Relaxed surfaces of TeGaBr (P3m1)

Miller indices refer to the conventional cell with roughly a = 4.1 Å, c = 6.7 Å. A slab's termination, or an adsorbate's site, needn't be the most stable one. Unless it was free, the lattice is the bulk crystal's, which may come from another functional.

A (0001) slab (2 Br, 2 Ga and 2 Te atoms), relaxed in r2SCAN+D4 with the first 3 atoms held:
6
Lattice="4.0977 0 0 -2.0489 3.5487 0 0 0 24.4564" pbc="T T F"
Br 0 2.366 10.617
Te 0 0 13.839
Ga 0 2.366 15.039
Te 0 0 7.139
Ga 0 2.366 8.352
Br 0 2.366 17.302

A (11-20) slab (8 Br, 8 Ga and 8 Te atoms), relaxed in r2SCAN+D4:
24
Lattice="6.7094 0 0 0 7.0975 0 0 0 28.602" pbc="T T F"
Br 3.874 4.007 6.487
Te 1.15 0.141 6.899
Ga 2.12 5.017 7.513
Ga 1.925 1.186 9.135
Te 0.693 3.569 9.137
Br 4.217 1.219 9.377
Br 4.095 4.768 11.123
Te 0.649 0.054 11.201
Ga 1.802 4.777 11.253
Ga 1.829 1.206 13.268
Te 0.62 3.574 13.281
Br 4.115 1.226 13.35
Te 0.62 0.025 15.321
Ga 1.829 4.755 15.334
Br 4.115 4.775 15.252
Ga 1.802 1.228 17.349
Te 0.649 3.603 17.401
Br 4.095 1.219 17.479
Br 4.217 4.767 19.225
Te 0.693 0.02 19.465
Ga 1.925 4.735 19.467
Ga 2.12 1.468 21.089
Te 1.15 3.69 21.703
Br 3.874 0.458 22.115

A (11-22) slab (9 Br, 9 Ga and 9 Te atoms), relaxed in r2SCAN+D4 with the first 12 atoms held:
27
Lattice="7.0975 0 0 0 7.8617 0 0 0 30.0658" pbc="T T F"
Br 2.366 1.431 12.445
Te 3.549 5.249 12.376
Ga 5.915 6.273 13.001
Te 0 4.181 14.124
Br 5.915 0.363 14.193
Ga 2.366 5.205 14.75
Te 3.549 3.113 15.873
Br 2.366 7.157 15.942
Ga 5.915 4.137 16.498
Te 0 2.045 17.621
Br 5.915 6.089 17.69
Ga 2.366 3.069 18.247
Te 6.987 1.342 7.254
Br 3.181 3.767 8.245
Ga 2.141 1.744 8.258
Te 3.576 7.556 8.918
Ga 5.976 0.704 9.558
Te 7.075 6.373 10.588
Br 5.916 2.517 10.975
Ga 2.344 7.309 11.3
Te 3.656 0.975 19.196
Br 2.29 4.993 19.479
Ga 6 2.021 20.077
Br 5.741 4.072 21.062
Ga 2.264 0.335 21.267
Te 6.919 0.165 21.614
Br 3.546 7.188 22.862

A (11-21) slab (8 Br, 8 Ga and 8 Te atoms), relaxed in r2SCAN+D4 with the first 9 atoms held:
24
Lattice="7.0975 0 0 3.5487 7.0152 0 0 0 28.9951" pbc="T T F"
Br 2.366 2.8 12.067
Te 7.097 5.882 13.009
Ga 5.915 0.014 13.359
Br 5.915 2.202 14.027
Te 3.549 5.283 14.968
Ga 5.915 6.431 15.319
Br 2.366 1.603 15.987
Te 7.097 4.685 16.928
Ga 9.463 5.833 17.278
Te 6.988 1.321 7.067
Br 3.008 4.133 7.621
Ga 2.094 2.084 7.982
Te 3.551 0.225 9.069
Ga 5.947 1.362 9.443
Br 5.929 3.491 10.33
Te 3.509 6.53 11.008
Ga 2.336 0.591 11.439
Br 5.879 0.973 18.026
Te 3.66 4.031 18.717
Ga 6 5.254 19.306
Br 2.17 0.481 19.795
Ga 2.275 3.962 20.886
Te 6.929 3.877 21.275
Br 3.559 3.549 22.728
